Relaxed surfaces of TmMg3Au2 (P-62m)

Miller indices refer to the conventional cell with roughly a = 7.3 Å, c = 7.9 Å. A slab's termination, or an adsorbate's site, needn't be the most stable one. Unless it was free, the lattice is the bulk crystal's, which may come from another functional.

A (0001) slab (12 Au, 18 Mg and 6 Tm atoms), relaxed in r2SCAN with the first 18 atoms held:
36
Lattice="7.2765 0 0 -3.6382 6.3016 0 0 0 29.577" pbc="T T F"
Au 0 0 11.699
Tm 4.31 0 11.699
Tm 1.483 2.569 11.699
Tm -2.155 3.732 11.699
Mg 1.851 0 13.829
Mg -0.926 1.603 13.829
Au 3.638 2.101 13.786
Au 0 4.201 13.786
Mg 2.713 4.698 13.829
Au 0 0 15.748
Mg 4.313 0 15.748
Mg 1.482 2.567 15.748
Mg -2.156 3.735 15.748
Mg 1.851 0 17.668
Mg -0.926 1.603 17.668
Au 3.638 2.101 17.71
Au 0 4.201 17.71
Mg 2.713 4.698 17.668
Au 0 0 7.616
Mg 4.35 0 7.883
Mg 1.463 2.534 7.883
Mg -2.175 3.767 7.883
Mg 1.826 0 9.59
Mg -0.913 1.581 9.59
Au 3.638 2.101 9.557
Au 0 4.201 9.557
Mg 2.725 4.72 9.59
Tm 4.332 0 19.749
Tm 1.472 2.55 19.749
Tm -2.166 3.752 19.749
Au 0 0 19.878
Au 3.638 2.101 21.653
Au 0 4.201 21.653
Mg 1.897 0 21.982
Mg -0.948 1.643 21.982
Mg 2.69 4.659 21.982

A (11-20) slab (18 Au, 27 Mg and 9 Tm atoms), relaxed in r2SCAN with the first 18 atoms held:
54
Lattice="8.0983 0 0 0 12.6032 0 0 0 25.3533" pbc="T T F"
Mg 2.13 4.698 11.288
Mg 5.969 4.698 11.288
Mg 2.13 7.905 11.288
Mg 5.969 7.905 11.288
Au 2.087 2.101 12.214
Au 6.011 2.101 12.214
Au 0 6.302 12.214
Au 4.049 6.302 12.214
Au 2.087 10.503 12.214
Au 6.011 10.503 12.214
Tm 0 0 12.885
Mg 4.049 0 12.889
Tm 0 3.732 13.697
Mg 4.049 3.735 13.696
Tm 0 8.871 13.697
Mg 4.049 8.868 13.696
Mg 2.13 6.302 14.065
Mg 5.969 6.302 14.065
Mg 2.008 1.644 7.628
Mg 6.09 1.644 7.628
Mg 2.008 10.959 7.628
Mg 6.09 10.959 7.628
Au 4.049 0 8.42
Au 0 0 8.63
Au 2.057 4.184 8.706
Au 6.041 4.184 8.706
Au 2.057 8.419 8.706
Au 6.041 8.419 8.706
Tm 0 6.302 9.181
Mg 4.049 6.302 9.157
Mg 4.049 2.501 10.033
Mg 4.049 10.102 10.033
Tm 0 2.592 10.073
Tm 0 10.011 10.073
Mg 2.181 0 10.39
Mg 5.917 0 10.39
Mg 2.237 1.563 14.954
Mg 5.861 1.563 14.954
Mg 2.237 11.04 14.954
Mg 5.861 11.04 14.954
Au 0 0 15.816
Au 2.084 4.233 15.885
Au 6.015 4.233 15.885
Au 2.084 8.37 15.885
Au 6.015 8.37 15.885
Au 4.049 0 16.358
Tm 0 6.302 16.392
Mg 4.049 6.302 16.54
Tm 0 2.696 17.046
Tm 0 9.907 17.046
Mg 4.049 2.765 17.167
Mg 4.049 9.838 17.167
Mg 1.909 0 17.84
Mg 6.189 0 17.84

A (11-22) slab (24 Au, 36 Mg and 12 Tm atoms), relaxed in r2SCAN with the first 36 atoms held:
72
Lattice="10.8871 0 0 0 12.6032 0 0 0 24.8599" pbc="T T F"
Au 9.036 0 10.403
Mg 0.771 6.302 10.356
Au 3.592 6.302 10.403
Mg 6.371 0 10.497
Tm 3.143 0 10.902
Mg 8.585 6.302 10.904
Mg 0.195 1.603 10.997
Mg 0.195 11 10.997
Mg 5.795 4.698 11.137
Mg 5.795 7.905 11.137
Mg 8.045 2.567 11.505
Tm 2.601 3.732 11.506
Tm 2.601 8.871 11.506
Mg 8.045 10.037 11.505
Au 10.495 4.201 11.714
Au 10.495 8.402 11.714
Au 5.145 2.101 11.797
Au 5.145 10.503 11.797
Au 1.161 0 13.109
Mg 9.226 0 13.063
Au 6.604 6.302 13.109
Mg 3.939 6.302 13.203
Mg 6.153 0 13.611
Tm 0.712 6.302 13.608
Mg 8.651 4.698 13.703
Mg 8.651 7.905 13.703
Mg 3.363 1.603 13.844
Mg 3.363 11 13.844
Tm 0.169 2.569 14.212
Mg 5.614 3.735 14.211
Mg 5.614 8.868 14.211
Tm 0.169 10.034 14.212
Au 8.064 2.101 14.42
Au 8.064 10.503 14.42
Au 2.713 4.201 14.504
Au 2.713 8.402 14.504
Mg 3.22 0 7.594
Au 0.491 6.302 7.747
Mg 8.774 6.302 7.779
Au 5.934 0 7.896
Mg 2.579 4.673 8.163
Mg 2.579 7.93 8.163
Mg 8.205 1.642 8.305
Mg 8.205 10.962 8.305
Mg 0.246 0 8.408
Tm 5.584 6.302 8.352
Tm 5.03 2.585 8.904
Mg 10.449 3.789 8.874
Mg 10.449 8.814 8.874
Tm 5.03 10.018 8.904
Au 2.09 2.104 9.026
Au 2.09 10.499 9.026
Au 7.53 4.22 9.058
Au 7.53 8.383 9.058
Au 9.633 6.302 15.824
Mg 6.823 6.302 15.876
Mg 1.505 0 15.995
Au 4.123 0 15.962
Tm 9.166 0 16.22
Mg 3.779 6.302 16.289
Mg 6.185 1.546 16.539
Mg 6.185 11.057 16.539
Mg 0.911 4.784 16.624
Mg 0.911 7.819 16.624
Mg 3.204 2.621 16.748
Mg 3.204 9.982 16.748
Tm 8.585 3.741 16.775
Tm 8.585 8.862 16.775
Au 5.615 4.132 16.877
Au 5.615 8.471 16.877
Au 0.192 2.188 16.986
Au 0.192 10.416 16.986

A (10-11) slab (18 Au, 27 Mg and 9 Tm atoms), relaxed in r2SCAN with the first 18 atoms held:
54
Lattice="7.2765 0 0 3.6382 10.2612 0 0 0 29.3733" pbc="T T F"
Mg 9.128 8.072 12.623
Au 7.276 2.164 13.349
Tm 8.76 4.813 13.343
Mg 2.713 1.825 13.716
Mg 4.313 9.587 13.802
Au 7.276 9.587 13.802
Mg 6.351 7.087 13.889
Tm 5.122 4.099 14.261
Au 3.638 6.748 14.255
Mg 5.489 0.841 14.981
Mg 8.758 8.011 15.828
Au 7.276 5.458 15.913
Mg 6.351 10.117 16.246
Au 3.638 2.521 16.289
Tm 7.948 2.521 16.289
Mg 2.713 5.187 16.331
Mg 5.12 7.293 16.75
Au 3.638 9.846 16.665
Mg 1.865 1.704 7.702
Tm 5.091 8.691 8.537
Mg 6.214 0.638 8.593
Mg 6.389 5.631 8.617
Au 3.687 6.111 8.594
Au 7.149 3.075 8.813
Mg 4.349 3.124 9.044
Au 3.579 0.302 9.24
Tm 8.742 7.966 9.389
Mg 1.777 4.646 9.908
Mg 1.406 1.591 10.848
Au 3.589 9.355 10.87
Mg 6.367 3.759 11.291
Tm 4.293 6.388 11.326
Au 7.274 6.397 11.323
Mg 6.331 9.081 11.382
Mg 5.127 0.904 11.707
Au 3.614 3.465 11.71
Mg 5.452 4.223 17.595
Tm 5.13 0.931 18.312
Au 7.251 8.534 18.333
Mg 9.965 8.143 18.611
Mg 7.942 5.722 18.713
Mg 2.713 3.167 18.753
Au 3.56 5.646 18.953
Tm 1.496 0.233 19.241
Au 7.263 2.838 19.222
Mg 5.416 7.222 20.058
Mg 5.223 4.138 20.737
Au 3.701 1.583 20.768
Au 3.469 8.994 21.04
Tm 7.865 8.94 21.126
Mg 6.386 1.305 21.411
Mg 1.542 3.511 21.438
Au 7.418 5.968 21.372
Mg 2.792 6.383 21.521

A (10-12) slab (24 Au, 36 Mg and 12 Tm atoms), relaxed in r2SCAN:
72
Lattice="7.2765 0 0 0 14.9808 0 0 0 28.7495" pbc="T T F"
Mg 2.048 0.993 7.742
Tm 4.934 11.872 8.146
Mg 1.587 4.379 8.151
Mg 2.887 7.327 8.319
Mg 6.385 14.821 8.465
Au 0.188 6.845 8.837
Au 0.068 2.222 9.043
Au 3.787 14.396 8.962
Mg 4.396 2.2 9.361
Tm 0.653 9.7 9.406
Au 3.586 9.709 9.375
Au 7.118 12.537 9.844
Mg 6.313 4.566 9.913
Au 3.631 5.077 9.853
Mg 2.531 12.259 10.065
Mg 1.434 0.022 10.697
Tm 5.165 7.557 10.674
Mg 1.814 3.172 10.905
Mg 5.443 10.826 11.131
Tm 1.495 6.531 11.289
Mg 5.129 14.015 11.348
Mg 6.385 1.901 11.667
Mg 2.698 9.488 11.979
Au 3.642 1.469 12.053
Au 7.271 9.06 12.186
Tm 4.296 4.376 12.649
Mg 0.647 11.914 12.635
Au 3.539 11.93 12.596
Au 7.266 4.387 12.655
Au 7.249 14.72 13.217
Au 3.633 7.272 13.312
Mg 2.678 14.279 13.463
Mg 6.343 6.88 13.632
Tm 1.46 2.225 14.089
Mg 5.106 9.713 14.052
Mg 5.45 12.883 14.274
Mg 1.812 5.552 14.475
Tm 5.098 1.229 14.661
Mg 1.468 8.722 14.697
Mg 2.705 11.555 15.118
Mg 6.316 4.156 15.287
Au 7.271 11.163 15.437
Au 3.611 3.715 15.532
Mg 4.285 6.521 16.115
Au 3.627 14.048 16.094
Tm 0.658 14.058 16.1
Au 7.177 6.505 16.153
Au 3.633 9.375 16.564
Au 0.004 1.985 16.697
Mg 6.336 8.947 16.771
Mg 2.747 1.553 17.083
Mg 1.491 4.419 17.401
Tm 5.134 11.904 17.46
Mg 1.805 7.608 17.619
Mg 5.452 0.283 17.844
Mg 5.072 3.432 18.053
Tm 1.527 10.878 18.076
Mg 6.169 6.176 18.685
Mg 2.674 13.869 18.836
Au 3.48 5.898 18.906
Au 7.269 13.358 18.897
Tm 4.291 8.735 19.344
Mg 0.758 1.254 19.388
Au 7.224 8.725 19.375
Au 3.706 1.232 19.707
Au 0.149 4.039 19.787
Au 3.826 11.59 19.912
Mg 2.747 3.614 20.285
Mg 6.525 11.108 20.431
Tm 1.296 6.563 20.604
Mg 5.226 14.056 20.599
Mg 5.686 2.461 21.007

A (11-21) slab (24 Au, 36 Mg and 12 Tm atoms), relaxed in r2SCAN with the first 26 atoms held:
72
Lattice="10.8871 0 0 3.5923 10.2774 0 0 0 28.3262" pbc="T T F"
Au 4.471 0.598 11.83
Au 2.04 4.024 11.83
Mg 6.989 4.961 11.928
Mg 10.026 3.969 12.378
Mg 7.055 8.155 12.378
Mg 9.421 0.925 12.714
Mg 3.982 8.588 12.714
Au 12.048 8.551 12.686
Tm 4.584 3.253 13.298
Au 7.576 2.802 13.541
Au 5.145 6.228 13.541
Mg 9.845 6.988 13.502
Tm 6.473 0.017 14.039
Tm 2.152 6.104 14.039
Mg 3.246 0.338 14.287
Au 0.58 0.412 14.345
Mg 1.39 2.952 14.287
Mg 7.595 5.391 14.96
Au 10.495 4.874 15.149
Au 8.064 8.299 15.149
Mg 13.013 9.237 15.247
Mg 9.487 2.153 15.697
Mg 5.163 8.245 15.697
Au 3.592 2.55 16.004
Mg 6.414 2.586 16.033
Mg 4.558 5.201 16.033
Mg 5.824 2.123 7.774
Au 3.068 2.178 7.795
Mg 3.926 4.798 7.774
Mg 10.214 7.25 8.488
Mg 1.005 0.714 8.602
Au 12.896 6.506 8.728
Au 10.397 10.027 8.728
Mg 11.973 3.81 9.163
Mg 8.758 4.134 9.167
Mg 6.793 6.904 9.167
Mg 7.547 10.046 9.163
Au 6.01 4.266 9.467
Tm 13.003 9.23 9.979
Au 10.038 1.915 10.22
Mg 3.84 2.726 10.226
Au 5.119 8.844 10.22
Tm 7.051 1.794 10.772
Tm 4.02 6.064 10.772
Au 8.964 6.363 10.8
Mg 11.645 6.312 11.077
Mg 9.801 8.91 11.077
Mg 1.576 1.119 11.667
Tm 10.584 7.513 16.631
Mg 1.384 0.982 16.8
Au 7.587 0.19 16.89
Au 2.682 7.1 16.89
Tm 4.573 0.084 17.351
Tm 1.588 4.289 17.351
Mg 9.21 4.595 17.558
Mg 7.376 7.178 17.558
Au 6.544 4.645 17.789
Mg 13.689 9.716 18.35
Au 10.468 2.285 18.486
Au 5.611 9.127 18.486
Mg 4.554 3.232 18.712
Mg 7.705 2.161 18.943
Mg 4.582 6.56 18.943
Au 9.577 6.797 19.318
Mg 12.376 6.916 19.429
Mg 10.612 9.401 19.429
Tm 2.061 1.463 19.803
Au 5.019 0.894 20.018
Au 2.5 4.443 20.018
Mg 7.35 5.217 20.241
Tm 10.565 4.339 20.423
Tm 7.582 8.542 20.423

A (11-23) slab (30 Au, 45 Mg and 15 Tm atoms), relaxed in r2SCAN with the first 35 atoms held:
90
Lattice="12.6032 0 0 6.3016 13.5909 0 0 0 26.6204" pbc="T T F"
Tm 3.732 0.712 11.384
Tm 8.871 0.712 11.384
Au 12.603 7.238 11.584
Mg 4.698 3.916 11.658
Mg 7.905 3.916 11.658
Mg 6.302 6.696 11.986
Mg 6.302 9.817 12.061
Au 2.101 3.147 12.176
Au 10.503 3.147 12.176
Mg 10.037 6.048 12.467
Mg 15.17 6.048 12.467
Mg 11 9.125 12.574
Mg 14.206 9.125 12.574
Au 6.302 12.573 12.668
Tm 12.603 12.034 13.068
Au 4.201 8.407 13.16
Au 8.402 8.407 13.16
Mg 6.302 1.686 13.313
Tm 8.871 11.382 13.552
Tm 16.335 11.382 13.552
Mg 1.603 0.994 13.826
Mg 11 0.994 13.826
Au 6.302 4.316 13.752
Mg 12.603 3.775 14.154
Mg 12.603 6.895 14.228
Au 4.201 0.225 14.344
Au 8.402 0.225 14.344
Mg 3.735 3.126 14.635
Mg 8.868 3.126 14.635
Mg 4.698 6.204 14.742
Mg 7.905 6.204 14.742
Au 12.603 9.651 14.836
Tm 6.302 9.112 15.236
Au 10.503 5.486 15.327
Au 14.704 5.486 15.327
Mg 12.603 2.267 7.653
Mg 6.302 12.764 8.022
Mg 4.648 1.403 8.192
Mg 7.955 1.403 8.192
Au 12.603 4.806 8.59
Au 2.06 0.87 8.913
Au 10.543 0.87 8.913
Tm 6.302 4.347 8.896
Mg 6.302 7.636 9.011
Tm 2.568 3.724 9.346
Tm 10.035 3.724 9.346
Mg 10.948 6.923 9.384
Mg 14.258 6.923 9.384
Au 6.302 10.255 9.362
Mg 12.603 12.728 9.822
Au 4.233 6.087 9.983
Au 8.37 6.087 9.983
Mg 12.603 9.675 10.026
Au 6.302 1.891 10.417
Mg 8.801 8.968 10.383
Mg 16.406 8.968 10.383
Mg 8.014 12.035 10.366
Mg 17.192 12.035 10.366
Tm 12.603 1.329 10.933
Au 10.543 11.342 11.039
Au 14.663 11.342 11.039
Mg 12.603 4.624 11.266
Mg 6.302 12.296 15.598
Tm 10.028 8.463 15.709
Tm 15.178 8.463 15.709
Au 12.603 1.294 16.045
Mg 11.067 11.692 15.963
Mg 14.14 11.692 15.963
Mg 6.302 0.823 16.469
Mg 6.302 3.945 16.502
Au 8.454 10.848 16.463
Au 16.753 10.848 16.463
Mg 2.635 0.181 16.719
Mg 9.969 0.181 16.719
Mg 1.547 3.202 17.006
Mg 11.056 3.202 17.006
Au 6.302 6.738 17.027
Au 4.127 2.579 17.248
Au 8.476 2.579 17.248
Tm 12.603 6.201 17.301
Tm 3.744 5.506 17.731
Tm 8.859 5.506 17.731
Mg 12.603 9.416 17.697
Mg 4.772 8.705 18.182
Mg 7.832 8.705 18.182
Au 12.603 12.05 18.159
Au 10.424 7.922 18.438
Au 14.782 7.922 18.438
Mg 10.114 10.836 18.645
Mg 15.093 10.836 18.645

A (0001) slab (24 Au, 36 Mg and 12 Tm atoms), relaxed in r2SCAN:
72
Lattice="7.2765 0 0 0 12.6032 0 0 0 31.4967" pbc="T T F"
Au 7.017 12.234 7.603
Mg 5.276 9.145 7.903
Mg 1.409 10.08 7.915
Mg 4.327 12.494 7.941
Mg 6.401 1.699 9.35
Mg 5.545 6.282 9.432
Mg 2.72 7.803 9.449
Mg 1.741 0.113 9.471
Mg 2.742 4.61 9.514
Au 3.579 10.485 9.591
Au 3.687 2.06 9.747
Au 0.011 8.396 9.653
Au 0.039 4.227 9.844
Mg 6.369 11.047 9.78
Au 3.638 6.281 11.621
Tm 4.282 0.001 11.693
Au 0.022 0.06 11.7
Tm 5.132 3.736 11.716
Tm 0.688 6.357 11.71
Tm 5.092 8.849 11.685
Tm 1.502 10.039 11.701
Tm 1.512 2.558 11.751
Mg 1.859 -0.001 13.842
Mg 6.355 1.611 13.846
Au 3.646 2.103 13.816
Au -0.001 4.221 13.789
Mg 2.72 4.713 13.812
Mg 5.483 6.309 13.818
Mg 2.715 7.904 13.834
Au 7.269 8.419 13.769
Au 3.648 10.493 13.766
Mg 6.349 11.013 13.788
Mg 1.489 2.581 15.748
Mg 5.116 3.746 15.742
Mg 0.681 6.297 15.744
Au 3.639 6.288 15.745
Mg 5.127 8.882 15.748
Mg 1.478 10.047 15.755
Au 0.001 12.59 15.752
Mg 4.319 12.599 15.752
Mg 1.845 0.007 17.679
Mg 6.353 1.603 17.663
Au 3.631 2.117 17.728
Au 0.01 4.192 17.731
Mg 2.711 4.712 17.709
Mg 5.497 6.301 17.655
Mg 2.717 7.912 17.651
Au 0.008 8.405 17.681
Au 3.638 10.522 17.707
Mg 6.359 11.015 17.684
Tm 5.15 8.859 19.745
Tm 4.326 0.056 19.787
Tm 1.454 2.547 19.811
Tm 5.14 3.737 19.796
Tm 0.644 6.303 19.804
Au 3.66 6.362 19.796
Tm 1.494 10.037 19.78
Au 0 12.583 19.876
Mg 2.731 4.746 21.716
Au 0.049 8.362 21.75
Au 3.678 10.528 21.653
Au 3.65 2.094 21.844
Au 7.217 4.183 21.906
Mg 6.358 1.502 22.047
Mg 5.379 6.414 22.026
Mg 6.38 10.912 21.983
Mg 2.763 8 22.147
Mg 1.906 12.584 22.064
Mg 1.638 2.843 23.593
Mg 5.047 3.778 23.582
Mg 0.689 6.192 23.555
Au 3.378 5.933 23.893
